Relaxed structures: Fm-3m Ag(111) on P42/mnm ZnF2(100)

10 cells of Ag(111) on 5 of ZnF2(100), with [21-3] along [012]; the film is strained by +2.9% and −1.2% in the plane and −0.4% along its normal. The learned potential PET-MAD placed the film on the substrate, for up to three pairs of terminations. DFT then relaxed up to 6 Å on each side of the interface, with the rest of the substrate held and the rest of the film rigid, and the same atoms of each slab alone.

The interface (Ag50F80Zn40), relaxed in r2SCAN+rVV10:
170
Lattice="-6.264 4.683 0 -3.132 -9.3659 0 0 0 43.2" pbc="T T F"
F -3.135 -7.641 6.567
F -6.267 -2.958 6.567
F -3.135 -2.958 6.567
F -6.267 1.724 6.567
F -3.135 1.725 6.567
Zn -4.7 -7.06 7.541
Zn -7.832 -2.377 7.541
Zn -4.7 -2.377 7.541
Zn -1.568 -2.377 7.541
Zn -4.7 2.306 7.541
F -6.265 -5.996 8.417
F -3.133 -5.996 8.417
F -6.265 -1.313 8.417
F -3.133 -1.313 8.417
F -6.265 3.37 8.417
F -7.829 -3.709 9.031
F -4.697 -3.709 9.031
F -1.565 -3.709 9.031
F -4.697 0.973 9.031
F -1.565 0.973 9.031
Zn -3.131 -9.36 9.916
Zn -6.263 -4.677 9.916
Zn -3.131 -4.677 9.916
Zn -6.263 0.006 9.916
Zn -3.131 0.006 9.916
F -7.829 -5.619 10.819
F -4.696 -5.619 10.819
F -7.829 -0.936 10.819
F -4.696 -0.935 10.819
F -1.564 -0.935 10.819
F -3.132 -7.956 11.354
F -6.264 -3.273 11.354
F -3.132 -3.273 11.354
F -6.264 1.41 11.354
F -3.132 1.41 11.354
Zn -4.698 -7.024 12.26
Zn -7.83 -2.341 12.26
Zn -4.698 -2.341 12.26
Zn -1.566 -2.341 12.26
Zn -4.698 2.342 12.26
F -6.264 -6.101 13.184
F -3.132 -6.101 13.184
F -6.264 -1.418 13.184
F -3.132 -1.418 13.184
F -6.264 3.265 13.184
F -7.83 -3.76 13.678
F -4.698 -3.759 13.678
F -1.566 -3.76 13.678
F -4.698 0.924 13.678
F -1.566 0.924 13.678
Zn -6.264 -4.683 14.602
Zn -3.132 -4.683 14.602
Zn -6.264 0 14.602
Zn -3.132 0 14.602
Zn 0 0 14.602
F -7.83 -5.606 15.525
F -4.698 -5.606 15.525
F -7.83 -0.924 15.525
F -4.698 -0.923 15.525
F -1.566 -0.923 15.525
F -3.132 -7.948 16.02
F -6.264 -3.265 16.02
F -3.132 -3.265 16.02
F -6.264 1.418 16.02
F -3.132 1.418 16.02
Zn -4.698 -7.024 16.943
Zn -7.83 -2.341 16.943
Zn -4.698 -2.341 16.943
Zn -1.566 -2.341 16.943
Zn -4.698 2.342 16.943
F -6.264 -6.101 17.867
F -3.132 -6.101 17.867
F -6.264 -1.418 17.867
F -3.132 -1.418 17.867
F -6.264 3.265 17.867
F -7.83 -3.76 18.361
F -4.698 -3.759 18.361
F -1.566 -3.76 18.361
F -4.698 0.924 18.361
F -1.566 0.924 18.361
Zn -6.264 -4.683 19.285
Zn -3.132 -4.683 19.285
Zn -6.264 0 19.285
Zn -3.132 0 19.285
Zn 0 0 19.285
F -7.83 -5.638 20.174
F -4.699 -5.639 20.169
F -7.83 -0.953 20.166
F -1.566 -0.95 20.175
F -4.697 -0.95 20.169
F -3.131 -7.993 20.764
F -6.261 -3.304 20.764
F -3.133 -3.305 20.769
F -6.266 1.374 20.768
F -3.133 1.369 20.767
Zn -4.699 -7.02 21.636
Zn -7.827 -2.321 21.634
Zn -4.698 -2.314 21.64
Zn -1.567 -2.323 21.643
Zn -4.698 2.344 21.642
F -3.139 -5.996 22.448
F -6.265 -6.005 22.464
F -6.266 -1.304 22.464
F -3.131 -1.308 22.471
F -6.255 3.365 22.467
F -7.831 -3.593 23.195
F -4.702 -3.587 23.203
F -1.567 -3.584 23.216
F -4.693 1.086 23.228
F -1.565 1.089 23.217
Zn -6.26 -4.692 23.964
Zn -3.134 -4.694 23.96
Zn -6.265 -0.013 24.006
Zn -3.131 -0.027 24.016
Zn -6.259 4.67 23.978
F -4.695 -5.502 24.845
F -7.847 -0.867 24.806
F -4.709 -0.875 24.846
F -1.546 -0.855 24.842
F -7.812 -5.473 24.876
Ag -4.245 -7.417 27.165
Ag -2.058 -5.526 27.239
Ag -4.884 -4.561 27.224
Ag -7.697 -3.639 27.19
Ag -2.674 -2.737 27.176
Ag -5.49 -1.797 27.186
Ag -0.501 -0.84 27.228
Ag -3.318 0.127 27.205
Ag -6.135 1.041 27.178
Ag -3.937 2.877 27.184
Ag -2.621 -7.145 29.532
Ag -5.433 -6.208 29.525
Ag -8.243 -5.271 29.534
Ag -3.235 -4.335 29.544
Ag -6.061 -3.394 29.535
Ag -1.047 -2.464 29.537
Ag -3.856 -1.523 29.529
Ag -6.668 -0.589 29.538
Ag -1.673 0.351 29.544
Ag -4.496 1.287 29.54
Ag -3.176 -8.771 31.857
Ag -3.803 -5.961 31.857
Ag -6.621 -5.025 31.857
Ag -1.61 -4.088 31.857
Ag -4.429 -3.151 31.857
Ag -7.248 -2.215 31.857
Ag -2.237 -1.278 31.857
Ag -5.055 -0.342 31.857
Ag -2.863 1.531 31.857
Ag -5.682 2.468 31.857
Ag -4.343 -7.57 34.18
Ag -2.15 -5.697 34.18
Ag -4.969 -4.76 34.18
Ag -7.788 -3.823 34.18
Ag -2.777 -2.887 34.18
Ag -5.596 -1.95 34.18
Ag -0.584 -1.014 34.18
Ag -3.403 -0.077 34.18
Ag -6.222 0.86 34.18
Ag -4.03 2.733 34.18
Ag -2.691 -7.299 36.522
Ag -5.51 -6.362 36.522
Ag -8.329 -5.426 36.522
Ag -3.318 -4.489 36.522
Ag -6.136 -3.553 36.522
Ag -1.125 -2.616 36.522
Ag -3.944 -1.679 36.522
Ag -6.763 -0.743 36.522
Ag -1.752 0.194 36.522
Ag -4.57 1.13 36.522

The strained slab of Fm-3m Ag(111) alone (Ag50), relaxed in r2SCAN+rVV10:
50
Lattice="-6.264 4.683 0 -3.132 -9.3659 0 0 0 22.4" pbc="T T F"
Ag -4.256 -7.405 6.534
Ag -2.067 -5.53 6.532
Ag -4.886 -4.595 6.533
Ag -7.708 -3.657 6.531
Ag -2.693 -2.722 6.533
Ag -5.511 -1.785 6.53
Ag -0.503 -0.852 6.533
Ag -3.317 0.09 6.533
Ag -6.137 1.025 6.531
Ag -3.945 2.899 6.534
Ag -2.606 -7.139 8.875
Ag -5.425 -6.207 8.876
Ag -8.243 -5.267 8.873
Ag -3.235 -4.331 8.874
Ag -6.051 -3.392 8.875
Ag -1.04 -2.458 8.876
Ag -3.859 -1.521 8.874
Ag -6.676 -0.582 8.872
Ag -1.665 0.351 8.875
Ag -4.486 1.288 8.874
Ag -3.149 -8.758 11.204
Ag -3.776 -5.948 11.204
Ag -6.594 -5.011 11.204
Ag -1.583 -4.075 11.204
Ag -4.402 -3.138 11.204
Ag -7.221 -2.202 11.204
Ag -2.209 -1.265 11.204
Ag -5.028 -0.328 11.204
Ag -2.836 1.545 11.204
Ag -5.655 2.481 11.204
Ag -4.316 -7.556 13.528
Ag -2.123 -5.683 13.528
Ag -4.942 -4.747 13.528
Ag -7.761 -3.81 13.528
Ag -2.75 -2.873 13.528
Ag -5.569 -1.937 13.528
Ag -0.557 -1 13.528
Ag -3.376 -0.064 13.528
Ag -6.195 0.873 13.528
Ag -4.003 2.746 13.528
Ag -2.664 -7.286 15.87
Ag -5.483 -6.349 15.87
Ag -8.302 -5.412 15.87
Ag -3.291 -4.476 15.87
Ag -6.109 -3.539 15.87
Ag -1.098 -2.603 15.87
Ag -3.917 -1.666 15.87
Ag -6.736 -0.729 15.87
Ag -1.724 0.207 15.87
Ag -4.543 1.144 15.87
